Relaxed surfaces of Co16Al12Si4Sr4NaLi (P4mm)

Miller indices refer to the conventional cell with roughly a = 4.0 Å, c = 38.6 Å. A slab's termination, or an adsorbate's site, needn't be the most stable one. Unless it was free, the lattice is the bulk crystal's, which may come from another functional.

A (001) slab (12 Al, 16 Co, 1 Li, 1 Na, 4 Si and 4 Sr atoms, net moment 0.3 μB), relaxed in r2SCAN with the first 31 atoms held:
38
Lattice="3.9644 0 0 0 3.9644 0 0 0 50.5819" pbc="T T F"
Li 1.982 1.982 12.841
Sr 0 0 15.132
Si 1.982 1.982 16.545
Co 1.982 0 17.698
Co 0 1.982 17.696
Al 0 0 19.119
Al 1.982 1.982 19.192
Co 1.982 0 20.608
Co 0 1.982 20.609
Al 0 0 22.039
Al 1.982 1.982 22.047
Co 1.982 0 23.483
Co 0 1.982 23.483
Al 0 0 24.923
Al 1.982 1.982 24.923
Co 1.982 0 26.364
Co 0 1.982 26.364
Al 0 0 27.805
Al 1.982 1.982 27.806
Co 1.982 0 29.247
Co 0 1.982 29.247
Al 0 0 30.682
Al 1.982 1.982 30.69
Co 1.982 0 32.125
Co 0 1.982 32.124
Al 0 0 33.532
Al 1.982 1.982 33.616
Co 1.982 0 35.034
Co 0 1.982 35.036
Si 0 0 36.166
Sr 1.982 1.982 37.626
Na 1.982 1.982 7.592
Sr 0 0 10.508
Si 0 0 39.187
Co 1.982 0 40.276
Co 0 1.982 40.275
Si 1.982 1.982 41.395
Sr 0 0 42.848

A (101) slab (36 Al, 48 Co, 3 Li, 3 Na, 12 Si and 12 Sr atoms, net moment 0.9 μB), relaxed in r2SCAN with the first 46 atoms held:
114
Lattice="3.9644 0 0 0 38.3168 0 0 0 28.3659" pbc="T T F"
Co 1.982 7.783 11.968
Si 1.982 27.505 12.026
Si 0 8.909 12.085
Co 0 28.65 12.145
Al 1.982 30.138 12.3
Si 0 11.903 12.396
Co 0 31.547 12.447
Co 1.982 12.99 12.509
Al 1.982 32.977 12.596
Co 0 34.405 12.744
Sr 0 15.589 12.78
Al 1.982 35.838 12.893
Co 0 37.271 13.042
Al 1.982 0.388 13.191
Co 0 1.822 13.341
Sr 0 21.333 13.377
Al 1.982 3.258 13.49
Co 0 4.683 13.638
Al 1.982 6.168 13.793
Co 0 7.58 13.939
Sr 0 25.894 13.852
Co 1.982 28.446 14.117
Sr 1.982 10.156 14.207
Al 0 29.86 14.264
Co 1.982 31.341 14.418
Co 0 12.785 14.481
Si 1.982 13.881 14.595
Al 0 32.765 14.566
Co 1.982 34.201 14.716
Al 0 35.633 14.865
Co 1.982 37.066 15.014
Na 1.982 18.297 15.054
Al 0 0.183 15.163
Co 1.982 1.616 15.312
Al 0 3.044 15.461
Co 1.982 4.479 15.61
Li 1.982 23.411 15.586
Al 0 5.879 15.755
Co 1.982 7.373 15.911
Si 0 8.498 16.028
Si 1.982 27.095 15.969
Co 0 28.239 16.089
Al 1.982 29.728 16.243
Si 0 11.492 16.339
Co 0 31.137 16.39
Co 1.982 12.579 16.452
Li 1.982 25.683 6.906
Si 1.982 28.12 8
Co 0 29.157 8.249
Al 1.982 30.641 8.283
Co 0 31.982 8.539
Al 1.982 33.425 8.594
Co 0 34.834 8.813
Al 1.982 36.265 8.889
Sr 0 22.297 9.14
Co 0 37.682 9.099
Al 1.982 0.797 9.19
Co 0 2.219 9.392
Al 1.982 3.653 9.488
Co 0 5.087 9.68
Al 1.982 6.518 9.818
Sr 0 26.402 9.816
Co 0 7.879 10.1
Sr 1.982 10.601 10.146
Co 1.982 28.885 10.18
Al 0 30.326 10.341
Co 1.982 31.774 10.5
Si 1.982 14.223 10.587
Al 0 33.205 10.609
Co 0 13.283 10.732
Na 1.982 18.816 10.804
Co 1.982 34.624 10.797
Al 0 36.056 10.897
Co 1.982 37.474 11.093
Al 0 0.592 11.191
Co 1.982 2.013 11.39
Al 0 3.442 11.483
Co 1.982 4.863 11.69
Li 1.982 23.914 11.696
Al 0 6.242 11.822
Al 1.982 32.568 16.575
Co 0 34.003 16.668
Sr 0 15.157 16.787
Al 1.982 35.428 16.866
Co 0 36.864 16.965
Al 1.982 38.287 17.161
Co 0 1.405 17.262
Al 1.982 2.829 17.451
Sr 0 20.859 17.489
Co 0 4.261 17.56
Al 1.982 5.716 17.721
Co 0 7.15 17.866
Co 1.982 28.14 17.978
Sr 0 25.785 18.063
Sr 1.982 9.676 18.183
Al 0 29.472 18.268
Co 0 12.311 18.406
Co 1.982 30.92 18.375
Si 1.982 13.404 18.53
Al 0 32.366 18.569
Co 1.982 33.8 18.667
Al 0 35.225 18.865
Co 1.982 36.658 18.959
Co 1.982 1.203 19.248
Al 0 38.082 19.166
Na 1.982 17.528 19.372
Al 0 2.625 19.463
Co 1.982 4.073 19.521
Al 0 5.446 19.776
Co 1.982 6.945 19.781
Si 0 8.039 20.014
Co 1.982 11.901 20.123
Si 0 10.917 20.329
Sr 0 13.909 21.049

A (100) slab (36 Al, 48 Co, 3 Li, 3 Na, 12 Si and 12 Sr atoms, net moment 2.3 μB), relaxed in r2SCAN with the first 38 atoms held:
114
Lattice="3.9644 0 0 0 38.1112 0 0 0 25.311" pbc="T T F"
Al 0 1.421 11.664
Co 1.982 2.862 11.664
Al 0 4.297 11.664
Co 1.982 5.741 11.664
Al 0 7.148 11.664
Co 1.982 8.65 11.664
Si 0 9.781 11.664
Si 0 12.792 11.664
Co 1.982 13.884 11.664
Sr 0 16.498 11.664
Sr 0 22.273 11.664
Sr 0 26.859 11.664
Co 1.982 29.424 11.664
Al 0 30.846 11.664
Co 1.982 32.335 11.664
Al 0 33.766 11.664
Co 1.982 35.21 11.664
Al 0 36.65 11.664
Co 1.982 38.091 11.664
Al 1.982 1.421 13.647
Co 0 2.862 13.647
Al 1.982 4.306 13.647
Co 0 5.74 13.647
Al 1.982 7.232 13.647
Co 0 8.652 13.647
Sr 1.982 11.242 13.647
Co 0 13.884 13.647
Si 1.982 14.986 13.647
Na 1.982 19.427 13.647
Li 1.982 24.568 13.647
Si 1.982 28.272 13.647
Co 0 29.423 13.647
Al 1.982 30.919 13.647
Co 0 32.336 13.647
Al 1.982 33.774 13.647
Co 0 35.21 13.647
Al 1.982 36.65 13.647
Co 0 38.091 13.647
Sr 0 15.822 7.309
Sr 0 27.327 7.333
Sr 0 22.588 7.53
Al 0 1.423 7.639
Al 0 4.293 7.641
Al 0 7.123 7.622
Si 0 9.711 7.644
Si 0 12.74 7.647
Al 0 33.804 7.646
Al 0 36.668 7.642
Co 1.982 2.858 7.707
Co 1.982 5.738 7.733
Al 0 30.917 7.652
Co 1.982 32.357 7.693
Co 1.982 35.235 7.694
Co 1.982 38.099 7.698
Co 1.982 8.616 7.769
Co 1.982 29.589 7.797
Co 1.982 13.676 7.965
Na 1.982 19.311 9.314
Li 1.982 24.926 9.412
Sr 1.982 11.193 9.617
Si 1.982 28.29 9.643
Al 1.982 1.418 9.655
Co 0 2.854 9.703
Al 1.982 4.289 9.663
Co 0 5.724 9.704
Al 1.982 7.189 9.695
Co 0 8.63 9.695
Co 0 13.864 9.712
Si 1.982 14.979 9.724
Co 0 29.441 9.688
Al 1.982 30.977 9.703
Co 0 32.362 9.704
Al 1.982 33.8 9.65
Co 0 35.226 9.705
Al 1.982 36.661 9.653
Co 0 38.096 9.704
Si 0 12.669 15.533
Co 1.982 2.854 15.607
Co 1.982 5.724 15.603
Al 0 7.116 15.609
Co 1.982 8.677 15.63
Si 0 9.831 15.633
Co 1.982 13.784 15.583
Co 1.982 29.447 15.623
Al 0 30.898 15.614
Co 1.982 32.356 15.607
Al 0 33.792 15.646
Co 1.982 35.224 15.607
Co 1.982 38.091 15.607
Al 0 1.419 15.658
Al 0 4.288 15.661
Sr 0 26.916 15.715
Al 0 36.66 15.655
Sr 0 16.379 15.79
Sr 0 22.532 15.968
Co 0 13.81 17.38
Co 0 8.566 17.483
Co 0 2.855 17.616
Co 0 5.745 17.621
Al 1.982 7.184 17.633
Co 0 29.506 17.568
Co 0 32.356 17.579
Co 0 35.226 17.602
Co 0 38.093 17.612
Al 1.982 1.417 17.668
Al 1.982 4.294 17.666
Si 1.982 14.695 17.688
Na 1.982 19.358 17.706
Si 1.982 28.448 17.701
Al 1.982 30.991 17.691
Al 1.982 33.799 17.673
Al 1.982 36.659 17.674
Sr 1.982 11.218 17.782
Li 1.982 25.932 18.561

A (103) slab (36 Al, 48 Co, 3 Li, 3 Na, 12 Si and 12 Sr atoms, net moment 2.5 μB), relaxed in r2SCAN with the first 68 atoms held:
114
Lattice="3.9644 0 0 0 39.9238 0 0 0 30.706" pbc="T T F"
Al 1.982 39.901 11.914
Al 0 33.805 12.088
Co 0 1.346 12.341
Al 1.982 27.744 12.273
Si 0 8.668 12.55
Co 1.982 35.18 12.517
Na 1.982 15.592 12.634
Co 0 29.096 12.695
Al 1.982 2.77 12.786
Co 1.982 9.711 12.875
Al 0 36.556 12.947
Sr 0 23.277 12.956
Al 1.982 30.469 13.123
Co 0 4.125 13.208
Co 1.982 37.932 13.376
Co 0 31.84 13.551
Sr 0 12.206 13.654
Co 1.982 25.727 13.72
Al 0 39.302 13.803
Sr 1.982 6.598 13.98
Al 1.982 33.214 13.98
Al 0 27.083 14.143
Co 1.982 0.756 14.234
Li 1.982 20.5 14.165
Co 0 34.59 14.41
Co 1.982 28.505 14.587
Al 0 2.1 14.653
Co 0 9.121 14.767
Al 1.982 35.966 14.839
Al 0 29.871 15.013
Co 1.982 3.533 15.1
Si 1.982 10.173 15.096
Si 1.982 24.036 15.269
Co 0 37.342 15.268
Si 0 4.613 15.437
Sr 0 17.719 15.374
Co 1.982 31.25 15.444
Co 0 25.134 15.612
Al 1.982 38.72 15.698
Al 0 32.624 15.872
Co 0 0.165 16.125
Al 1.982 26.563 16.057
Si 0 7.487 16.334
Co 1.982 33.999 16.302
Na 1.982 14.411 16.418
Co 0 27.915 16.48
Al 1.982 1.589 16.57
Co 1.982 8.53 16.66
Sr 0 22.096 16.74
Al 0 35.375 16.731
Al 1.982 29.288 16.908
Co 0 2.944 16.993
Co 1.982 36.751 17.16
Co 0 30.659 17.336
Sr 0 11.025 17.438
Co 1.982 24.546 17.504
Al 0 38.121 17.588
Sr 1.982 5.417 17.764
Al 1.982 32.033 17.765
Li 1.982 19.319 17.95
Al 0 25.902 17.928
Co 1.982 39.499 18.018
Co 0 33.409 18.194
Al 0 0.919 18.437
Co 1.982 27.324 18.371
Co 0 7.94 18.552
Al 1.982 34.785 18.623
Al 0 28.69 18.798
Si 1.982 26.745 7.618
Co 0 27.658 8.093
Al 1.982 29.1 8.437
Sr 0 24.674 9.008
Co 0 30.335 8.957
Al 1.982 31.731 9.292
Co 0 33.051 9.796
Co 1.982 26.975 9.926
Al 1.982 34.433 10.14
Li 1.982 21.864 10.368
Al 0 28.339 10.386
Co 0 35.775 10.644
Co 1.982 29.718 10.834
Al 1.982 37.172 10.996
Al 0 31.094 11.228
Si 1.982 25.237 11.441
Sr 0 19.021 11.476
Co 0 38.521 11.501
Co 1.982 32.442 11.69
Co 0 26.327 11.816
Co 1.982 2.366 18.904
Si 1.982 8.957 18.879
Co 0 36.15 19.022
Sr 0 16.478 19.198
Co 1.982 30.072 19.213
Si 0 3.461 19.258
Al 1.982 37.504 19.485
Al 0 31.424 19.714
Co 0 38.885 19.876
Si 0 6.215 19.999
Co 1.982 32.82 20.069
Na 1.982 13.171 20.228
Al 1.982 0.356 20.323
Co 1.982 7.263 20.378
Al 0 34.163 20.572
Co 0 1.741 20.78
Co 1.982 35.548 20.917
Sr 0 9.674 21.336
Al 0 36.875 21.418
Sr 1.982 4.201 21.823
Co 1.982 38.279 21.751
Co 0 6.829 22.087
Al 0 39.517 22.263
Co 1.982 1.051 22.606
Si 1.982 7.551 22.657
Si 0 1.942 23.074

A (102) slab (36 Al, 48 Co, 3 Li, 3 Na, 12 Si and 12 Sr atoms, net moment 1.6 μB), relaxed in r2SCAN with the first 66 atoms held:
114
Lattice="3.9644 0 0 0 38.9272 0 0 0 30.4476" pbc="T T F"
Co 0 36.889 11.928
Si 0 7.961 11.984
Na 1.982 17.808 12.008
Co 1.982 28 12.104
Al 1.982 38.3 12.222
Al 0 29.391 12.393
Co 0 0.784 12.516
Si 0 10.908 12.597
Co 1.982 30.849 12.697
Al 1.982 2.197 12.81
Co 1.982 11.978 12.82
Al 0 32.251 12.988
Co 0 3.601 13.102
Li 1.982 22.842 13.055
Co 1.982 33.664 13.282
Al 1.982 5.062 13.406
Sr 0 14.537 13.352
Al 0 35.074 13.576
Co 0 6.451 13.695
Si 1.982 26.468 13.81
Co 1.982 36.485 13.869
Co 0 27.595 14.044
Sr 1.982 8.987 14.222
Al 0 37.896 14.163
Al 1.982 29.06 14.349
Co 1.982 0.38 14.456
Sr 0 20.191 14.529
Co 0 30.447 14.638
Al 0 1.785 14.748
Co 0 11.575 14.761
Al 1.982 31.855 14.93
Co 1.982 3.198 15.043
Si 1.982 12.654 14.985
Co 0 33.26 15.223
Al 0 4.576 15.329
Sr 0 24.681 15.463
Al 1.982 34.67 15.516
Co 1.982 6.046 15.635
Co 0 36.081 15.81
Si 0 7.154 15.866
Na 1.982 17.001 15.889
Co 1.982 27.193 15.985
Al 1.982 37.493 16.103
Al 0 28.584 16.275
Co 0 38.904 16.397
Si 0 10.101 16.479
Co 1.982 30.042 16.578
Al 1.982 1.39 16.691
Co 1.982 11.171 16.701
Li 1.982 22.034 16.937
Al 0 31.443 16.87
Co 0 2.793 16.983
Sr 0 13.729 17.233
Co 1.982 32.857 17.164
Al 1.982 4.254 17.287
Al 0 34.266 17.457
Co 0 5.644 17.576
Si 1.982 25.66 17.691
Co 1.982 35.677 17.75
Co 0 26.787 17.925
Al 0 37.088 18.044
Sr 1.982 8.18 18.104
Al 1.982 28.252 18.23
Co 1.982 38.499 18.337
Sr 0 19.384 18.41
Co 0 29.639 18.519
Sr 0 27.057 7.366
Co 1.982 29.017 8.345
Al 0 30.333 8.47
Co 1.982 31.712 8.819
Li 1.982 24.239 8.883
Al 0 33.128 9.064
Co 1.982 34.51 9.402
Al 0 35.92 9.633
Si 1.982 27.339 9.858
Co 1.982 37.313 9.993
Co 0 28.457 10.159
Al 0 38.729 10.221
Sr 0 21.292 10.5
Al 1.982 29.939 10.503
Co 1.982 1.191 10.594
Al 0 2.619 10.808
Co 0 31.29 10.784
Al 1.982 32.706 11.027
Co 1.982 4.021 11.198
Al 0 5.417 11.365
Co 0 34.086 11.369
Sr 0 25.545 11.53
Al 1.982 35.498 11.608
Co 1.982 6.865 11.836
Co 0 10.722 18.631
Al 0 0.965 18.662
Co 1.982 2.38 18.897
Si 1.982 11.773 18.88
Al 1.982 31.041 18.88
Co 0 32.462 19.092
Al 0 3.74 19.182
Co 1.982 5.262 19.52
Al 1.982 33.854 19.462
Co 0 35.273 19.676
Si 0 6.396 19.76
Na 1.982 16.152 19.845
Al 1.982 36.665 20.041
Si 0 9.134 20.241
Co 0 38.085 20.276
Co 1.982 10.21 20.525
Al 1.982 0.56 20.632
Co 0 1.99 20.877
Al 1.982 3.396 21.182
Co 0 4.774 21.308
Sr 0 12.657 21.273
Sr 1.982 7.249 22.173
Co 0 9.84 22.295
Si 1.982 10.639 22.778

A (101) slab (36 Al, 48 Co, 3 Li, 3 Na, 12 Si and 12 Sr atoms, net moment 1.1 μB), relaxed in r2SCAN with the first 44 atoms held:
114
Lattice="3.9644 0 0 0 38.3168 0 0 0 27.2879" pbc="T T F"
Al 0 6.289 11.429
Co 1.982 7.783 11.585
Si 1.982 27.505 11.643
Si 0 8.909 11.702
Co 0 28.65 11.762
Al 1.982 30.138 11.917
Si 0 11.903 12.013
Co 1.982 12.99 12.126
Co 0 31.547 12.064
Al 1.982 32.977 12.212
Sr 0 15.589 12.396
Co 0 34.405 12.361
Al 1.982 35.838 12.51
Co 0 37.271 12.659
Al 1.982 0.388 12.808
Co 0 1.822 12.957
Sr 0 21.333 12.994
Al 1.982 3.258 13.107
Co 0 4.683 13.255
Al 1.982 6.168 13.409
Sr 0 25.894 13.468
Co 0 7.58 13.556
Co 1.982 28.446 13.734
Sr 1.982 10.156 13.824
Al 0 29.86 13.881
Co 1.982 31.341 14.035
Co 0 12.785 14.098
Si 1.982 13.881 14.212
Al 0 32.765 14.183
Co 1.982 34.201 14.333
Al 0 35.633 14.481
Co 1.982 37.066 14.631
Na 1.982 18.297 14.671
Al 0 0.183 14.78
Co 1.982 1.616 14.929
Al 0 3.044 15.077
Co 1.982 4.479 15.227
Li 1.982 23.411 15.203
Al 0 5.879 15.372
Co 1.982 7.373 15.528
Si 0 8.498 15.645
Si 1.982 27.095 15.586
Co 0 28.239 15.705
Al 1.982 29.728 15.86
Si 1.982 28.212 7.577
Co 0 29.197 7.854
Al 1.982 30.688 7.902
Si 0 12.602 8.006
Sr 0 15.66 8.168
Co 0 32.008 8.159
Al 1.982 33.446 8.21
Co 1.982 13.344 8.432
Co 0 34.847 8.433
Al 1.982 36.275 8.507
Co 0 37.691 8.718
Al 1.982 0.806 8.81
Sr 0 21.806 8.922
Co 0 2.228 9.013
Al 1.982 3.659 9.109
Co 0 5.088 9.299
Sr 0 26.416 9.343
Al 1.982 6.517 9.423
Co 0 7.868 9.717
Sr 1.982 10.511 9.668
Co 1.982 28.894 9.786
Al 0 30.336 9.956
Co 1.982 31.782 10.12
Co 0 13.233 10.211
Al 0 33.216 10.229
Si 1.982 14.345 10.359
Co 1.982 34.632 10.416
Na 1.982 18.614 10.51
Al 0 36.063 10.516
Co 1.982 37.48 10.711
Al 0 0.598 10.81
Co 1.982 2.018 11.009
Al 0 3.453 11.105
Li 1.982 23.879 11.16
Co 1.982 4.877 11.308
Si 0 11.415 15.865
Co 1.982 12.518 16.016
Co 0 31.141 15.988
Al 1.982 32.568 16.188
Co 0 34.001 16.282
Sr 0 15.146 16.441
Al 1.982 35.423 16.481
Co 0 36.857 16.579
Al 1.982 38.277 16.775
Co 0 1.39 16.874
Sr 0 20.887 17.025
Al 1.982 2.809 17.061
Co 0 4.244 17.17
Al 1.982 5.699 17.329
Co 0 7.15 17.497
Co 1.982 28.147 17.589
Sr 0 25.728 17.702
Co 0 12.466 17.77
Al 0 29.48 17.877
Sr 1.982 9.794 18.009
Co 1.982 30.921 17.989
Si 1.982 13.325 18.163
Al 0 32.363 18.179
Co 1.982 33.794 18.28
Al 0 35.217 18.48
Co 1.982 36.648 18.574
Al 0 38.066 18.782
Co 1.982 1.179 18.86
Na 1.982 17.782 18.866
Al 0 2.583 19.076
Co 1.982 4.026 19.129
Al 0 5.348 19.381
Co 1.982 6.85 19.419
Li 1.982 22.741 19.488
Si 0 7.819 19.696

A (102) slab (36 Al, 48 Co, 3 Li, 3 Na, 12 Si and 12 Sr atoms, net moment 1.2 μB), relaxed in r2SCAN with the first 66 atoms held:
114
Lattice="3.9644 0 0 0 38.9272 0 0 0 30.4676" pbc="T T F"
Al 0 37.896 11.934
Sr 1.982 8.987 11.994
Al 1.982 29.06 12.12
Co 1.982 0.38 12.228
Sr 0 20.191 12.3
Co 0 30.447 12.409
Al 0 1.785 12.52
Co 0 11.575 12.532
Al 1.982 31.855 12.702
Co 1.982 3.198 12.814
Si 1.982 12.654 12.757
Co 0 33.26 12.994
Al 0 4.576 13.101
Sr 0 24.681 13.234
Al 1.982 34.67 13.288
Co 1.982 6.046 13.407
Si 0 7.154 13.637
Co 0 36.081 13.581
Na 1.982 17.001 13.661
Co 1.982 27.193 13.757
Al 1.982 37.493 13.875
Al 0 28.584 14.046
Co 0 38.904 14.168
Si 0 10.101 14.25
Co 1.982 30.042 14.35
Al 1.982 1.39 14.462
Co 1.982 11.171 14.473
Al 0 31.443 14.641
Li 1.982 22.034 14.708
Co 0 2.793 14.754
Co 1.982 32.857 14.935
Sr 0 13.729 15.005
Al 1.982 4.254 15.058
Al 0 34.266 15.228
Co 0 5.644 15.348
Si 1.982 25.66 15.463
Co 1.982 35.677 15.522
Co 0 26.787 15.697
Al 0 37.088 15.815
Sr 1.982 8.18 15.875
Al 1.982 28.252 16.002
Co 1.982 38.499 16.109
Sr 0 19.384 16.181
Co 0 29.639 16.29
Al 0 0.977 16.401
Co 0 10.767 16.413
Si 1.982 11.846 16.638
Al 1.982 31.047 16.583
Co 1.982 2.391 16.695
Co 0 32.453 16.876
Al 0 3.768 16.982
Sr 0 23.873 17.115
Al 1.982 33.863 17.169
Co 1.982 5.238 17.288
Si 0 6.346 17.518
Na 1.982 16.193 17.542
Co 0 35.274 17.463
Co 1.982 26.385 17.638
Al 1.982 36.685 17.756
Al 0 27.776 17.927
Co 0 38.096 18.05
Si 0 9.293 18.131
Co 1.982 29.234 18.231
Al 1.982 0.582 18.344
Co 1.982 10.363 18.354
Al 0 30.636 18.522
Si 1.982 27.606 7.588
Co 0 28.562 7.972
Al 1.982 30.033 8.172
Co 0 31.316 8.567
Al 1.982 32.739 8.768
Co 0 34.105 9.133
Sr 0 25.677 9.177
Al 1.982 35.518 9.351
Co 0 36.903 9.715
Co 1.982 28.065 9.861
Al 1.982 38.315 9.941
Al 0 29.47 10.185
Co 0 0.78 10.301
Al 1.982 2.2 10.521
Co 1.982 30.885 10.497
Li 1.982 22.933 10.821
Al 0 32.298 10.753
Co 0 3.601 10.863
Al 1.982 5.02 11.123
Co 1.982 33.686 11.083
Al 0 35.097 11.329
Si 1.982 26.487 11.541
Co 0 6.343 11.553
Co 1.982 36.486 11.667
Co 0 27.605 11.804
Co 0 1.982 18.612
Co 1.982 32.053 18.802
Al 1.982 3.413 18.92
Li 1.982 20.879 18.857
Sr 0 12.89 18.96
Co 0 4.822 19.212
Al 0 33.451 19.17
Co 1.982 34.877 19.39
Sr 1.982 7.297 19.766
Al 0 36.269 19.76
Co 1.982 37.698 19.97
Al 0 0.163 20.344
Co 0 9.886 20.271
Sr 0 17.979 20.265
Co 1.982 1.597 20.541
Si 1.982 10.958 20.519
Al 0 2.936 20.938
Co 1.982 4.427 21.095
Si 0 5.5 21.435
Co 1.982 9.282 21.926
Na 1.982 14.682 21.902
Si 0 8.273 22.025
Sr 0 11.104 23.113

A (115) slab (48 Al, 64 Co, 4 Li, 4 Na, 16 Si and 16 Sr atoms, net moment 0.4 μB), relaxed in r2SCAN with the first 60 atoms held:
152
Lattice="5.6065 0 0 -2.8034 40.6069 0 0 0 25.8013" pbc="T T F"
Sr 0 13.548 10.968
Al 0 38.071 11.026
Al 2.803 38.07 11.026
Li 0 22.09 11.123
Co 1.402 2 11.202
Co 4.205 2.001 11.202
Si 2.803 6.277 11.281
Co 1.402 10.612 11.382
Co 4.205 10.612 11.382
Co -1.402 27.131 11.483
Co 1.402 27.132 11.484
Al 0 31.691 11.667
Al 2.803 31.698 11.67
Sr 0 7.648 11.785
Co -1.402 36.234 11.844
Co 1.402 36.234 11.844
Sr 2.803 24.24 11.914
Al 0 0.163 12.019
Al 2.803 0.171 12.022
Na 2.803 16.298 11.979
Co 1.402 4.733 12.207
Co 4.205 4.731 12.206
Si 2.803 9.103 12.32
Si 0 25.567 12.402
Co -1.402 29.865 12.489
Co 1.402 29.864 12.488
Al 0 34.397 12.662
Al 2.803 34.397 12.662
Co -1.402 38.939 12.839
Co 1.402 38.939 12.839
Al 0 2.838 13.003
Al 2.803 2.917 13.032
Sr 0 18.969 12.962
Si 0 11.163 13.078
Al 2.803 27.982 13.29
Al 0 28.051 13.315
Co -1.402 32.562 13.481
Co 1.402 32.562 13.481
Sr 2.803 12.581 13.599
Al 0 37.102 13.657
Al 2.803 37.103 13.657
Co 1.402 1.034 13.833
Co 4.205 1.033 13.832
Li 2.803 21.123 13.754
Si 0 5.31 13.912
Co 1.402 9.645 14.013
Co 4.205 9.644 14.013
Co -1.402 26.165 14.115
Co 1.402 26.163 14.114
Al 0 30.731 14.301
Al 2.803 30.723 14.298
Sr 2.803 6.68 14.416
Sr 0 23.273 14.545
Co -1.402 35.266 14.475
Co 1.402 35.266 14.475
Na 0 15.33 14.61
Al 0 39.802 14.65
Al 2.803 39.81 14.653
Co 1.402 3.764 14.837
Co 4.205 3.766 14.838
Sr 0.006 21.221 7.499
Al 0.001 4.729 7.821
Si 0 12.992 7.815
Al 2.803 4.745 7.858
Sr 2.803 14.184 7.865
Al 0 29.949 8.133
Al 2.803 29.986 8.114
Co -1.4 34.815 8.169
Co 1.401 34.815 8.169
Al -0.001 38.94 8.443
Al 2.802 38.943 8.445
Li 2.799 23.36 8.519
Co 1.392 3.031 8.651
Co 4.214 3.032 8.651
Si -0.001 7.314 8.755
Sr 2.803 8.731 8.791
Co -1.443 28.238 8.908
Co 1.444 28.238 8.908
Al 0.001 32.853 8.934
Al 2.805 32.855 8.936
Co 1.333 11.626 8.957
Co 4.274 11.626 8.958
Sr 0.001 25.51 9.071
Na 0.001 17.205 9.151
Co -1.404 37.175 9.195
Co 1.399 37.175 9.195
Al 0 1.191 9.295
Al 2.803 1.187 9.287
Co 1.413 5.779 9.535
Co 4.195 5.778 9.536
Si 0 10.012 9.704
Si 2.803 26.584 9.728
Co -1.401 30.991 9.793
Co 1.4 30.991 9.792
Al -0.002 35.397 10.054
Al 2.802 35.397 10.053
Co -1.402 39.951 10.142
Co 1.401 39.951 10.142
Sr 2.806 20.006 10.217
Al 2.803 3.813 10.401
Al 0 3.92 10.422
Si 2.803 12.188 10.518
Al 0 29.005 10.673
Al 2.803 29.089 10.699
Co -1.4 33.552 10.858
Co 1.404 33.552 10.858
Si 0 8.04 14.896
Co -1.404 28.931 15.114
Co 1.405 28.93 15.114
Si 2.804 24.645 15.151
Al 0.001 33.415 15.327
Al 2.804 33.415 15.327
Co -1.406 37.955 15.448
Co 1.4 37.955 15.446
Al 2.801 1.81 15.567
Al -0.016 1.929 15.64
Si 2.803 10.064 15.714
Al 0.001 27.046 15.839
Al 2.805 27.115 15.899
Sr 2.816 18.262 15.971
Co -1.403 31.516 16.212
Co 1.404 31.516 16.212
Al 0.001 36.109 16.269
Al 2.804 36.107 16.27
Co 1.471 8.465 16.49
Co 4.137 8.468 16.492
Sr -0.002 11.209 16.502
Co 1.379 0.046 16.584
Co 4.204 0.032 16.563
Si 2.81 4.217 16.638
Co -1.359 25.33 16.832
Co 1.364 25.332 16.834
Li -0.007 20.832 16.878
Al 0.001 29.626 17.039
Al 2.803 29.619 17.041
Na 2.79 14.304 17.122
Co -1.399 34.32 17.135
Co 1.405 34.32 17.137
Sr 0.002 5.55 17.276
Al -0.004 38.711 17.337
Al 2.794 38.699 17.346
Co 4.093 2.35 17.509
Co 1.487 2.377 17.501
Si 2.805 6.991 17.499
Si 0.003 23.739 17.664
Co -1.361 27.642 17.765
Co 1.363 27.641 17.763
Al 0.001 32.537 17.893
Al 2.805 32.537 17.896
Sr 2.806 22.765 17.981
Co 1.396 36.747 18.133
Co -1.405 36.76 18.128
